Relaxed point defects in Ir2ZnAl (Fm-3m)

Each is one defect in a periodic cell, named by the atoms that it adds and removes. Nearby atoms may have rearranged, and its site needn't be the most stable one. Unless it was free, the lattice is the bulk crystal's, which may come from another functional.

One interstitial H atom (Al8HIr16Zn8), relaxed in r2SCAN with the lattice free:
33
Lattice="-5.9979 0 5.995 0.0063 6.0222 6.0012 -0.0063 6.0222 -6.0012" pbc="T T T"
Zn -0.057 6.022 -5.943
Zn -0.012 3.038 -2.989
Zn -3.002 6.022 -2.987
Zn -0.012 9.006 -2.989
Ir -1.513 4.518 -1.473
Ir -1.513 7.526 -1.473
H -4.427 6.022 -1.078
Zn -2.985 2.993 0.034
Al -0.013 3.025 0.038
Al -0.013 9.019 0.038
Zn -2.985 9.051 0.034
Al -2.916 6.022 0.087
Ir -1.503 1.504 1.532
Ir -4.494 4.518 1.505
Ir -1.486 4.512 1.533
Ir -4.494 7.525 1.505
Ir -1.486 7.532 1.533
Ir -1.503 10.54 1.532
Al -2.982 3.031 3.007
Al -5.994 6.022 3.024
Zn -2.999 6.022 3.027
Al -0.007 6.022 3.009
Al -2.982 9.013 3.007
Ir -4.499 1.61 4.509
Ir -4.496 4.522 4.52
Ir -1.483 4.516 4.52
Ir -4.496 7.522 4.52
Ir -1.483 7.528 4.52
Ir -4.499 10.434 4.509
Zn -5.989 6.022 6.016
Al -2.999 6.022 6.019
Ir -4.496 4.516 7.529
Ir -4.496 7.528 7.529
